Relaxed structures: I4mm BaSrTi2O6(110) [perovskite (100)] on I-4 Cu2ZnSnS4(100)

2 cells of BaSrTi2O6(110) on 1 of Cu2ZnSnS4(100), with [1-11] along [010]; the film is strained by −3.3% and −3.9% in the plane and +5.4% along its normal. The learned potential PET-MAD placed the film on the substrate, for up to three pairs of terminations. DFT then relaxed up to 6 Å on each side of the interface, with the rest of the substrate held and the rest of the film rigid, and the same atoms of each slab alone.

The interface (10 Ba, 18 Cu, 60 O, 36 S, 9 Sn, 10 Sr, 20 Ti and 9 Zn atoms), relaxed in r2SCAN+rVV10:
172
Lattice="5.3958 0 0 0 10.7689 0 0 0 60.48" pbc="T T F"
S 1.843 4.797 7.569
S 3.369 6.274 7.673
Sn 2.123 8.341 8.783
Zn 5.387 5.524 8.959
Cu 2.264 3.329 9.158
Cu 0.347 10.395 9.548
S 1.499 1.409 10.091
S 4.068 4.079 10.244
S 4.008 9.297 10.256
S 1.252 6.74 10.467
Sn 0.036 2.68 11.646
Cu 2.706 5.37 11.562
Zn 2.773 10.751 11.555
Cu 5.345 8.118 11.709
S 4.066 6.667 12.914
S 1.294 9.521 12.924
S 4.011 1.289 13.04
S 1.458 4.083 13.022
Cu 0 0 14.319
Cu 2.698 2.692 14.319
Zn 0 5.385 14.319
Sn 2.698 8.077 14.319
S 1.393 1.3 15.589
S 3.968 4.085 15.624
S 1.305 6.684 15.747
S 4.125 9.469 15.712
Zn 2.698 0 17.017
Sn 0 2.692 17.017
Cu 2.698 5.385 17.017
Cu 0 8.077 17.017
S 4.091 6.684 18.287
S 1.27 9.469 18.322
S 4.003 1.3 18.444
S 1.428 4.085 18.41
Cu 0 0 19.715
Cu 2.698 2.692 19.715
Zn 0 5.385 19.715
Sn 2.698 8.077 19.715
S 1.393 1.3 20.985
S 3.968 4.085 21.02
S 1.305 6.684 21.142
S 4.125 9.469 21.108
Zn 2.698 0 22.413
Sn 0 2.692 22.413
Cu 2.698 5.385 22.413
Cu 0 8.077 22.413
S 4.091 6.684 23.683
S 1.27 9.469 23.718
S 4.003 1.3 23.84
S 1.428 4.085 23.806
Cu 0 0 25.111
Cu 2.698 2.692 25.111
Zn 0 5.385 25.111
Sn 2.698 8.077 25.111
S 1.353 1.337 26.35
S 3.99 4.064 26.416
S 1.297 6.693 26.527
S 4.123 9.471 26.49
Zn 2.616 0.005 27.747
Cu 2.725 5.422 27.78
Sn 0.021 2.703 27.881
Cu 5.356 8.046 27.852
S 1.329 9.406 29.049
S 4.074 6.665 29.09
S 3.899 1.288 29.24
S 1.491 4.148 29.179
Cu 4.877 10.204 29.918
Cu 3.122 3.186 30.284
Zn 0.079 5.502 30.6
Sn 3.058 8.394 30.608
S 4.496 3.853 31.815
S 1.325 7.074 31.775
Ba 2.915 5.47 34.028
Ba 2.929 0.119 34.141
O 0.23 0.109 34.361
Sr 0.176 2.847 34.447
O 2.786 2.774 34.431
O 3.019 8.206 34.407
O 0.22 5.504 34.462
Sr 0.26 8.144 34.454
Ti 0.221 0.111 36.217
Ti 2.941 8.174 36.237
Ti 2.886 2.808 36.252
Ti 0.217 5.496 36.269
O 4.184 1.38 36.358
O 1.492 1.503 36.431
O 4.315 4.074 36.389
O 1.51 6.921 36.39
O 4.337 9.483 36.413
O 1.649 9.607 36.369
O 1.626 4.219 36.472
O 4.2 6.774 36.459
Sr 2.912 0.102 38.338
Ba 0.207 2.802 38.428
Sr 2.912 5.493 38.356
Ba 0.22 8.2 38.426
O 0.214 0.12 38.523
O 2.919 2.775 38.525
O 0.216 5.507 38.53
O 2.914 8.184 38.526
Ti 0.211 0.118 40.379
Ti 2.903 2.8 40.381
Ti 0.211 5.502 40.379
Ti 2.903 8.185 40.381
O 1.57 1.464 40.589
O 4.298 1.486 40.602
O 4.281 4.146 40.567
O 1.582 4.154 40.566
O 1.57 6.849 40.589
O 4.298 6.87 40.602
O 1.582 9.538 40.566
O 4.281 9.53 40.567
Ba 2.913 0.115 42.54
Sr 0.214 2.801 42.49
Ba 2.913 5.5 42.54
Sr 0.214 8.185 42.49
O 0.22 0.092 42.689
O 2.915 2.818 42.687
O 0.22 5.476 42.689
O 2.915 8.202 42.687
Ti 0.205 0.108 44.538
Ti 2.909 2.81 44.537
Ti 0.205 5.493 44.538
Ti 2.909 8.194 44.537
O 1.583 1.454 44.724
O 4.28 1.461 44.723
O 4.268 4.157 44.746
O 1.583 6.838 44.724
O 4.28 6.846 44.723
O 4.268 9.541 44.746
O 1.6 4.178 44.759
O 1.6 9.562 44.759
Sr 2.912 0.108 46.647
Sr 2.912 5.493 46.647
Ba 0.215 2.807 46.697
Ba 0.215 8.192 46.697
O 0.217 0.126 46.844
O 2.918 2.784 46.846
O 0.217 5.51 46.844
O 2.918 8.169 46.846
Ti 0.211 0.115 48.73
Ti 2.909 2.804 48.731
Ti 0.211 5.5 48.73
Ti 2.909 8.188 48.731
O 1.568 4.148 48.838
O 4.27 4.153 48.837
O 1.568 9.532 48.838
O 4.27 9.537 48.837
O 1.571 1.461 48.853
O 4.286 1.476 48.862
O 1.571 6.845 48.853
O 4.286 6.86 48.862
O 0.223 0.104 50.883
Ba 2.919 0.113 50.871
Sr 0.22 2.801 50.901
O 2.917 2.811 50.883
O 0.223 5.489 50.883
Ba 2.919 5.498 50.871
Sr 0.22 8.185 50.901
O 2.917 8.195 50.883
Ti 0.221 0.109 52.741
Ti 2.919 2.804 52.742
Ti 0.221 5.494 52.741
Ti 2.919 8.188 52.742
O 1.562 1.473 52.912
O 4.284 1.474 52.91
O 1.565 4.143 52.922
O 4.28 4.145 52.918
O 1.562 6.857 52.912
O 4.284 6.858 52.91
O 1.565 9.528 52.922
O 4.28 9.529 52.918

The strained slab of I4mm BaSrTi2O6(110) [perovskite (100)] alone (10 Ba, 60 O, 10 Sr and 20 Ti atoms), relaxed in r2SCAN+rVV10:
100
Lattice="5.3958 0 0 0 10.7689 0 0 0 32" pbc="T T F"
Ba 2.907 0.112 6.663
Ba 2.907 5.497 6.663
O 0.209 0.101 6.775
O 2.906 2.807 6.776
O 0.209 5.486 6.775
O 2.907 8.192 6.776
Sr 0.209 2.805 6.995
Sr 0.209 8.19 6.995
Ti 0.209 0.111 8.665
Ti 2.907 2.802 8.666
Ti 0.209 5.496 8.665
Ti 2.907 8.187 8.666
O 4.239 1.439 8.776
O 1.55 1.464 8.771
O 4.263 4.141 8.785
O 1.577 4.167 8.79
O 1.55 6.849 8.771
O 4.239 6.823 8.776
O 4.263 9.526 8.785
O 1.577 9.552 8.79
Sr 2.905 0.104 10.768
Ba 0.207 2.807 10.821
Sr 2.905 5.488 10.768
Ba 0.207 8.191 10.821
O 0.211 0.121 10.868
O 2.909 2.784 10.867
O 0.211 5.506 10.868
O 2.909 8.169 10.867
Ti 0.205 0.116 12.743
Ti 2.897 2.799 12.745
Ti 0.205 5.5 12.743
Ti 2.897 8.184 12.745
O 4.275 4.144 12.93
O 1.576 4.152 12.929
O 1.576 9.537 12.929
O 4.275 9.529 12.93
O 1.564 1.463 12.953
O 4.292 1.484 12.965
O 1.564 6.847 12.953
O 4.292 6.869 12.965
Ba 2.907 0.114 14.904
Sr 0.209 2.799 14.854
Ba 2.907 5.498 14.904
Sr 0.209 8.184 14.854
O 0.214 0.091 15.052
O 2.909 2.816 15.051
O 0.214 5.475 15.052
O 2.909 8.201 15.051
Ti 0.199 0.107 16.902
Ti 2.903 2.808 16.9
Ti 0.199 5.491 16.902
Ti 2.903 8.193 16.9
O 1.577 1.452 17.087
O 4.274 1.46 17.086
O 1.594 4.176 17.122
O 4.262 4.155 17.11
O 1.577 6.837 17.087
O 4.274 6.844 17.086
O 4.262 9.54 17.11
O 1.594 9.561 17.122
Sr 2.907 0.107 19.011
Sr 2.907 5.492 19.011
Ba 0.209 2.806 19.061
Ba 0.209 8.19 19.061
O 0.211 0.124 19.208
O 2.912 2.783 19.209
O 0.211 5.509 19.208
O 2.912 8.167 19.209
Ti 0.206 0.114 21.094
Ti 2.904 2.802 21.095
Ti 0.206 5.498 21.094
Ti 2.904 8.187 21.095
O 1.565 1.459 21.217
O 4.28 1.474 21.226
O 1.562 4.146 21.202
O 4.264 4.151 21.2
O 1.565 6.844 21.217
O 4.28 6.859 21.226
O 1.562 9.531 21.202
O 4.264 9.536 21.2
O 0.218 0.103 23.246
Ba 2.913 0.112 23.234
O 2.911 2.809 23.247
O 0.218 5.487 23.246
Ba 2.913 5.496 23.234
O 2.911 8.194 23.247
Sr 0.214 2.799 23.265
Sr 0.214 8.184 23.265
Ti 0.215 0.108 25.105
Ti 2.913 2.803 25.105
Ti 0.215 5.492 25.105
Ti 2.913 8.187 25.105
O 1.556 1.471 25.276
O 4.279 1.472 25.274
O 1.559 4.142 25.286
O 4.274 4.143 25.282
O 1.556 6.856 25.276
O 4.279 6.856 25.274
O 1.559 9.526 25.286
O 4.274 9.528 25.282

The interface (10 Ba, 18 Cu, 60 O, 36 S, 9 Sn, 10 Sr, 20 Ti and 9 Zn atoms), relaxed in r2SCAN+rVV10:
172
Lattice="5.3958 0 0 0 10.7689 0 0 0 60.48" pbc="T T F"
S 3.938 6.584 7.335
S 1.429 9.623 7.27
Sn 2.661 8.156 8.584
Zn 5.148 5.97 9.034
Cu 0.255 10.191 8.977
Cu 2.686 2.675 9.802
S 1.24 1.166 10.128
S 4.138 4.163 10.18
S 1.423 6.748 10.278
S 4.058 9.38 10.258
Cu 0.019 8.05 11.539
Sn 0.029 2.676 11.643
Cu 2.729 5.372 11.555
Zn 2.709 10.719 11.552
S 4.102 6.687 12.855
S 1.262 9.462 12.893
S 3.975 1.28 13.017
S 1.463 4.11 12.989
Cu 0 0 14.281
Cu 2.698 2.692 14.281
Zn 0 5.385 14.281
Sn 2.698 8.077 14.281
S 1.393 1.3 15.551
S 3.968 4.085 15.586
S 1.305 6.684 15.709
S 4.125 9.469 15.674
Zn 2.698 0 16.979
Sn 0 2.692 16.979
Cu 2.698 5.385 16.979
Cu 0 8.077 16.979
S 4.091 6.684 18.249
S 1.27 9.469 18.284
S 4.003 1.3 18.406
S 1.428 4.085 18.372
Cu 0 0 19.677
Cu 2.698 2.692 19.677
Zn 0 5.385 19.677
Sn 2.698 8.077 19.677
S 1.393 1.3 20.947
S 3.968 4.085 20.982
S 1.305 6.684 21.104
S 4.125 9.469 21.07
Zn 2.698 0 22.375
Sn 0 2.692 22.375
Cu 2.698 5.385 22.375
Cu 0 8.077 22.375
S 4.091 6.684 23.645
S 1.27 9.469 23.68
S 4.003 1.3 23.802
S 1.428 4.085 23.767
Cu 0 0 25.073
Cu 2.698 2.692 25.073
Zn 0 5.385 25.073
Sn 2.698 8.077 25.073
S 1.488 1.218 26.306
S 3.876 4.168 26.336
S 1.293 6.689 26.521
S 4.149 9.447 26.489
Sn 5.348 2.646 27.621
Cu 2.65 5.361 27.825
Cu 5.383 8.043 27.825
Zn 2.7 10.71 27.808
S 4.027 6.706 29.087
S 1.302 9.393 29.135
S 1.28 4.121 29.209
S 4.122 1.162 29.269
Cu 2.724 2.675 29.671
Zn 0.284 5.851 30.294
Cu 5.17 10.286 30.402
Sn 2.805 8.197 30.731
S 1.472 6.529 32.039
S 3.953 9.838 32.158
Ba 5.365 2.679 34.504
Ba 5.368 8.088 34.456
O 2.667 2.683 34.709
O 5.294 5.364 34.747
O 0.086 0.03 34.772
Sr 2.639 5.415 34.807
O 2.671 8.052 34.786
Sr 2.697 10.734 34.812
Ti 2.671 2.689 36.576
Ti 5.352 5.383 36.591
Ti 2.674 8.071 36.613
Ti 5.393 10.761 36.607
O 4.136 1.453 36.716
O 1.211 3.926 36.706
O 3.913 4.126 36.72
O 1.414 6.618 36.72
O 3.938 9.523 36.7
O 1.432 1.261 36.757
O 4.123 6.827 36.788
O 1.234 9.316 36.782
Sr 5.374 2.683 38.711
Sr 5.375 8.062 38.724
Ba 2.681 0.003 38.775
O 2.683 2.701 38.836
Ba 2.671 5.379 38.774
O 5.377 5.351 38.838
O 2.681 8.082 38.841
O 5.374 10.755 38.837
Ti 2.674 2.693 40.707
Ti 5.365 5.376 40.708
Ti 2.674 8.077 40.707
Ti 5.365 10.76 40.708
O 1.347 1.336 40.894
O 4.044 1.344 40.893
O 4.032 4.04 40.917
O 1.365 4.061 40.929
O 1.347 6.721 40.894
O 4.044 6.729 40.893
O 1.365 9.445 40.929
O 4.032 9.424 40.917
Sr 2.677 5.376 42.817
Sr 2.677 10.76 42.817
Ba 5.376 2.69 42.867
Ba 5.376 8.075 42.867
O 5.378 0.009 43.014
O 2.682 2.667 43.016
O 5.378 5.393 43.014
O 2.682 8.052 43.016
Ti 5.372 0 44.864
Ti 2.667 2.683 44.866
Ti 5.372 5.385 44.864
Ti 2.667 8.068 44.866
O 1.335 1.347 45.074
O 4.063 1.369 45.086
O 1.346 4.037 45.05
O 4.045 4.029 45.051
O 1.335 6.732 45.074
O 4.063 6.753 45.086
O 1.346 9.421 45.05
O 4.045 9.413 45.051
Sr 5.375 2.684 46.975
Ba 2.678 5.383 47.025
Sr 5.375 8.068 46.975
Ba 2.678 10.767 47.025
O 2.68 2.701 47.172
O 5.38 5.359 47.173
O 2.68 8.085 47.172
O 5.38 10.744 47.173
Ti 2.674 2.69 49.058
Ti 5.372 5.379 49.058
Ti 2.674 8.075 49.058
Ti 5.372 10.763 49.058
O 1.337 1.343 49.164
O 4.031 1.339 49.166
O 4.034 4.036 49.181
O 1.353 4.051 49.189
O 1.337 6.728 49.164
O 4.031 6.723 49.166
O 1.353 9.436 49.189
O 4.034 9.421 49.181
O 5.38 0.001 51.211
O 2.686 2.679 51.21
Ba 5.382 2.688 51.198
Sr 2.682 5.376 51.229
O 5.38 5.386 51.211
O 2.686 8.064 51.21
Ba 5.382 8.073 51.198
Sr 2.682 10.76 51.229
Ti 2.683 2.684 53.069
Ti 5.382 5.379 53.069
Ti 2.683 8.069 53.069
Ti 5.382 10.764 53.069
O 1.347 1.335 53.246
O 4.027 1.334 53.25
O 1.351 4.049 53.238
O 4.025 4.048 53.24
O 1.347 6.72 53.246
O 4.027 6.718 53.25
O 1.351 9.433 53.238
O 4.025 9.432 53.24

The interface (10 Ba, 18 Cu, 60 O, 36 S, 9 Sn, 10 Sr, 20 Ti and 9 Zn atoms), relaxed in r2SCAN+rVV10:
172
Lattice="5.3958 0 0 0 10.7689 0 0 0 60.48" pbc="T T F"
S 1.843 4.797 7.62
S 3.369 6.274 7.724
Sn 2.123 8.341 8.834
Zn 5.387 5.524 9.01
Cu 2.264 3.329 9.209
Cu 0.347 10.395 9.599
S 1.499 1.409 10.142
S 4.068 4.079 10.295
S 4.008 9.297 10.307
S 1.252 6.74 10.518
Cu 2.706 5.37 11.613
Zn 2.773 10.751 11.606
Sn 0.036 2.68 11.697
Cu 5.345 8.118 11.76
S 4.066 6.667 12.965
S 1.294 9.521 12.975
S 4.011 1.289 13.091
S 1.458 4.083 13.073
Cu 0 0 14.37
Cu 2.698 2.692 14.37
Zn 0 5.385 14.37
Sn 2.698 8.077 14.37
S 1.393 1.3 15.641
S 3.968 4.085 15.675
S 1.305 6.684 15.798
S 4.125 9.469 15.763
Zn 2.698 0 17.068
Sn 0 2.692 17.068
Cu 2.698 5.385 17.068
Cu 0 8.077 17.068
S 4.091 6.684 18.338
S 1.27 9.469 18.373
S 4.003 1.3 18.495
S 1.428 4.085 18.461
Cu 0 0 19.766
Cu 2.698 2.692 19.766
Zn 0 5.385 19.766
Sn 2.698 8.077 19.766
S 1.393 1.3 21.036
S 3.968 4.085 21.071
S 1.305 6.684 21.193
S 4.125 9.469 21.159
Zn 2.698 0 22.464
Sn 0 2.692 22.464
Cu 2.698 5.385 22.464
Cu 0 8.077 22.464
S 4.091 6.684 23.734
S 1.27 9.469 23.769
S 4.003 1.3 23.891
S 1.428 4.085 23.857
Cu 0 0 25.162
Cu 2.698 2.692 25.162
Zn 0 5.385 25.162
Sn 2.698 8.077 25.162
S 1.364 1.323 26.413
S 3.968 4.079 26.467
S 4.129 9.476 26.543
S 1.301 6.695 26.577
Zn 2.616 10.751 27.825
Sn 0 2.7 27.9
Cu 2.711 5.441 27.865
Cu 0.003 8.088 27.894
S 4.086 6.723 29.109
S 1.441 4.14 29.221
S 1.391 9.374 29.163
S 3.912 1.286 29.296
Cu 4.99 10.279 30
Cu 3.038 3.103 30.308
Zn 0.076 5.57 30.589
Sn 3.188 8.431 30.759
S 4.271 4.08 31.778
S 1.46 6.966 31.763
Ti 4.201 4.208 34.115
Ti 1.522 6.892 34.157
O 0.232 0.191 34.352
O 2.912 0.192 34.397
O 2.909 2.899 34.425
O 0.226 5.58 34.374
O 2.901 5.565 34.438
O 2.926 8.283 34.352
Ti 1.517 1.528 34.517
O 0.243 2.908 34.473
O 0.25 8.3 34.479
Ti 4.233 9.604 34.497
Sr 1.549 4.284 36.162
Sr 1.553 9.551 36.248
Ba 4.244 1.58 36.347
Ba 4.253 6.879 36.281
O 1.551 1.495 36.436
O 4.236 9.631 36.424
O 4.258 4.235 36.515
O 1.564 6.918 36.488
Ti 4.251 4.245 38.328
Ti 1.554 6.903 38.318
Ti 1.55 1.549 38.397
Ti 4.249 9.598 38.385
O 0.205 0.187 38.496
O 2.925 0.211 38.519
O 0.192 2.849 38.512
O 2.892 2.871 38.493
O 0.207 5.582 38.52
O 2.927 5.604 38.534
O 0.187 8.27 38.486
O 2.905 8.287 38.483
Sr 4.249 1.533 40.396
Ba 1.552 4.231 40.446
Sr 4.249 6.917 40.396
Ba 1.552 9.616 40.446
O 1.554 1.55 40.593
O 4.255 4.208 40.595
O 1.554 6.934 40.593
O 4.255 9.593 40.595
Ti 1.548 1.542 42.442
Ti 4.24 4.225 42.444
Ti 1.548 6.926 42.442
Ti 4.24 9.609 42.444
O 0.222 0.185 42.63
O 2.918 0.193 42.629
O 0.222 5.57 42.63
O 2.918 5.578 42.629
O 0.239 2.91 42.665
O 2.907 2.889 42.652
O 0.239 8.294 42.665
O 2.907 8.273 42.652
Ba 4.25 1.539 44.603
Sr 1.551 4.225 44.553
Ba 4.25 6.924 44.603
Sr 1.551 9.609 44.553
O 1.557 1.516 44.752
O 4.252 4.242 44.75
O 1.557 6.901 44.752
O 4.252 9.627 44.75
Ti 1.542 1.532 46.601
Ti 4.246 4.234 46.6
Ti 1.542 6.917 46.601
Ti 4.246 9.618 46.6
O 0.209 0.196 46.809
O 2.937 0.217 46.822
O 0.221 2.885 46.786
O 2.92 2.878 46.787
O 0.209 5.581 46.809
O 2.937 5.602 46.822
O 0.221 8.27 46.786
O 2.92 8.262 46.787
Sr 4.254 1.537 48.743
Ba 1.562 4.228 48.741
Sr 4.254 6.922 48.743
Ba 1.562 9.613 48.741
O 1.558 1.542 48.807
O 4.263 4.217 48.806
O 1.558 6.926 48.807
O 4.263 9.602 48.806
O 0.21 0.195 50.823
O 2.914 0.193 50.823
Ti 1.557 1.538 50.793
O 0.217 2.885 50.83
O 2.917 2.878 50.828
Ti 4.256 4.229 50.793
O 0.21 5.58 50.823
O 2.914 5.577 50.823
Ti 1.557 6.922 50.793
O 0.217 8.27 50.83
O 2.917 8.262 50.828
Ti 4.256 9.614 50.793
Sr 1.558 4.228 52.57
Sr 1.558 9.612 52.57
O 1.563 1.536 52.811
Ba 4.258 1.536 52.848
O 4.266 4.231 52.812
O 1.563 6.92 52.811
Ba 4.258 6.921 52.848
O 4.266 9.616 52.812

The strained slab of I4mm BaSrTi2O6(110) [perovskite (100)] alone (10 Ba, 60 O, 10 Sr and 20 Ti atoms), relaxed in r2SCAN+rVV10:
100
Lattice="5.3958 0 0 0 10.7689 0 0 0 32" pbc="T T F"
O 0.229 0.18 6.798
O 2.904 0.182 6.793
O 0.229 2.897 6.8
O 2.904 2.896 6.8
O 0.229 5.565 6.797
O 2.903 5.566 6.793
O 0.229 8.282 6.8
O 2.903 8.28 6.8
Ti 1.554 1.541 6.903
Ti 4.251 4.234 6.904
Ti 1.554 6.925 6.903
Ti 4.251 9.619 6.904
Ba 4.258 1.541 8.748
Sr 1.559 4.232 8.66
Ba 4.258 6.926 8.748
Sr 1.559 9.616 8.66
O 1.562 1.535 8.813
O 4.257 4.236 8.813
O 1.562 6.919 8.813
O 4.257 9.621 8.813
Ti 1.56 1.542 10.809
O 0.207 2.884 10.849
Ti 4.258 4.231 10.81
Ti 1.56 6.926 10.809
O 0.207 8.268 10.849
Ti 4.258 9.616 10.81
O 0.204 0.203 10.861
O 2.918 0.204 10.864
O 2.915 2.883 10.851
O 0.204 5.588 10.861
O 2.918 5.589 10.864
O 2.915 8.267 10.851
Sr 4.256 1.538 12.752
Ba 1.559 4.237 12.802
Sr 4.256 6.923 12.752
Ba 1.559 9.622 12.802
O 1.56 1.555 12.949
O 1.56 6.94 12.949
O 4.261 4.214 12.951
O 4.261 9.598 12.951
Ti 1.554 1.547 14.799
Ti 4.246 4.23 14.8
Ti 1.554 6.932 14.799
Ti 4.246 9.615 14.8
O 0.228 0.191 14.986
O 2.925 0.199 14.985
O 0.245 2.915 15.021
O 2.913 2.894 15.009
O 0.228 5.575 14.986
O 2.925 5.583 14.985
O 0.245 8.3 15.021
O 2.913 8.279 15.009
Sr 1.558 4.23 16.909
Sr 1.558 9.615 16.909
Ba 4.256 1.545 16.959
Ba 4.256 6.929 16.959
O 1.563 1.522 17.108
O 4.258 4.248 17.107
O 1.563 6.906 17.108
O 4.258 9.632 17.107
Ti 1.548 1.538 18.958
Ti 4.252 4.239 18.956
Ti 1.548 6.922 18.958
Ti 4.252 9.624 18.956
O 0.227 2.891 19.142
O 2.926 2.883 19.143
O 0.227 8.275 19.142
O 2.926 8.268 19.143
O 0.215 0.202 19.166
O 2.943 0.223 19.178
O 0.215 5.586 19.166
O 2.943 5.607 19.178
Sr 4.26 1.543 21.1
Ba 1.569 4.234 21.097
Sr 4.26 6.927 21.1
Ba 1.569 9.618 21.097
O 1.564 1.547 21.164
O 4.269 4.223 21.163
O 1.564 6.932 21.164
O 4.269 9.607 21.163
Ti 1.563 1.543 23.149
Ti 4.262 4.235 23.15
Ti 1.563 6.928 23.149
Ti 4.262 9.619 23.15
O 0.216 0.201 23.179
O 2.921 0.199 23.179
O 0.223 2.891 23.186
O 2.924 2.884 23.184
O 0.216 5.585 23.179
O 2.921 5.583 23.179
O 0.223 8.275 23.186
O 2.924 8.268 23.184
Sr 1.565 4.233 24.927
Sr 1.565 9.618 24.927
O 1.57 1.541 25.168
Ba 4.264 1.542 25.205
O 4.272 4.237 25.168
O 1.57 6.926 25.168
Ba 4.264 6.926 25.205
O 4.272 9.621 25.168
